Relaxed structures: Fe(110) on TaN-ended TaN(11−21) (ε-TaN structure)

The metal film is strained to fit the substrate, and the learned potential PET-MAD placed it. DFT then relaxed the substrate's upper half and the film's two nearest planes, with the rest of the film rigid.

The substrate's slab alone (30 N and 30 Ta atoms), relaxed in r2SCAN+rVV10:
60
Lattice="5.1009 5.886 0 -6.792 5.886 0 0 0 27.4349" pbc="T T F"
N -1.729 2.735 5.5
N -2.574 8.621 5.5
N 1.261 1.68 6.33
Ta -1.768 4.463 6.257
N 0.416 7.566 6.33
Ta -2.614 10.348 6.257
N -3.124 5.948 6.574
N 2.823 5.948 6.574
Ta -0.738 1.657 6.729
Ta -1.584 7.543 6.729
Ta -5.154 5.702 6.825
Ta 0.792 5.702 6.825
Ta 2.24 2.652 7.735
Ta 1.394 8.538 7.735
N -0.888 5.81 8.11
N -1.734 11.696 8.11
N -1.929 1.968 8.535
N -4.562 4.321 8.486
N 1.384 4.321 8.486
N -2.775 7.854 8.535
Ta -0.678 3.783 8.735
Ta -2.943 5.747 8.731
Ta 3.004 5.747 8.731
Ta -1.524 9.669 8.735
Ta 0.846 0.976 9.685
Ta 0 6.862 9.685
N -2.31 4.203 10.106
N 3.637 4.203 10.106
N -0.016 2.622 10.472
N -4.178 6.236 10.458
N 1.768 6.236 10.458
N -0.861 8.508 10.472
Ta -2.129 2.13 10.663
Ta -4.37 4.081 10.658
Ta 1.576 4.081 10.658
Ta -2.975 8.015 10.663
Ta -1.419 5.215 11.636
Ta -2.264 11.101 11.636
N -4.532 8.482 12.108
N 1.414 8.482 12.108
N 0.375 4.583 12.363
N -2.299 6.901 12.363
N 3.647 6.901 12.363
N -0.471 10.47 12.363
Ta 0.162 2.436 12.616
Ta -4.394 6.386 12.614
Ta 1.552 6.386 12.614
Ta -0.683 8.322 12.616
Ta -2.765 3.661 13.61
Ta -3.61 9.547 13.61
N -6.024 6.765 13.939
N -0.078 6.765 13.939
N -1.01 2.944 14.388
Ta 0.107 4.751 14.377
N -3.729 5.3 14.388
N 2.218 5.3 14.388
Ta -2.1 6.658 14.376
Ta 3.846 6.658 14.376
N -1.855 8.83 14.388
Ta -0.739 10.637 14.377

The strained film alone (48 Fe atoms), relaxed in r2SCAN+rVV10:
48
Lattice="5.1009 5.886 0 -6.792 5.886 0 0 0 27.4349" pbc="T T F"
Fe -1.034 1.322 16.667
Fe 1.374 1.812 16.667
Fe -3.298 3.284 16.667
Fe -0.89 3.774 16.667
Fe 1.517 4.265 16.667
Fe 3.924 4.755 16.667
Fe -5.562 5.246 16.667
Fe -3.154 5.736 16.667
Fe -0.747 6.227 16.667
Fe 1.66 6.717 16.667
Fe -3.011 8.189 16.667
Fe -0.604 8.679 16.667
Fe 0.098 0.34 18.622
Fe -2.166 2.301 18.622
Fe 0.241 2.792 18.622
Fe 2.648 3.283 18.622
Fe -4.43 4.263 18.622
Fe -2.023 4.754 18.622
Fe 0.384 5.245 18.622
Fe 2.791 5.735 18.622
Fe -4.287 6.716 18.622
Fe -1.88 7.207 18.622
Fe 0.527 7.697 18.622
Fe -1.737 9.659 18.622
Fe -1.035 1.319 20.63
Fe 1.372 1.81 20.63
Fe -3.299 3.281 20.63
Fe -0.892 3.772 20.63
Fe 1.515 4.263 20.63
Fe 3.922 4.753 20.63
Fe -5.563 5.244 20.63
Fe -3.156 5.734 20.63
Fe -0.749 6.225 20.63
Fe 1.658 6.715 20.63
Fe -3.013 8.187 20.63
Fe -0.606 8.677 20.63
Fe 0.097 0.339 22.649
Fe -2.167 2.3 22.649
Fe 0.24 2.791 22.649
Fe 2.647 3.281 22.649
Fe -4.431 4.263 22.649
Fe -2.024 4.753 22.649
Fe 0.383 5.244 22.649
Fe 2.79 5.734 22.649
Fe -4.288 6.715 22.649
Fe -1.881 7.205 22.649
Fe 0.526 7.696 22.649
Fe -1.738 9.658 22.649
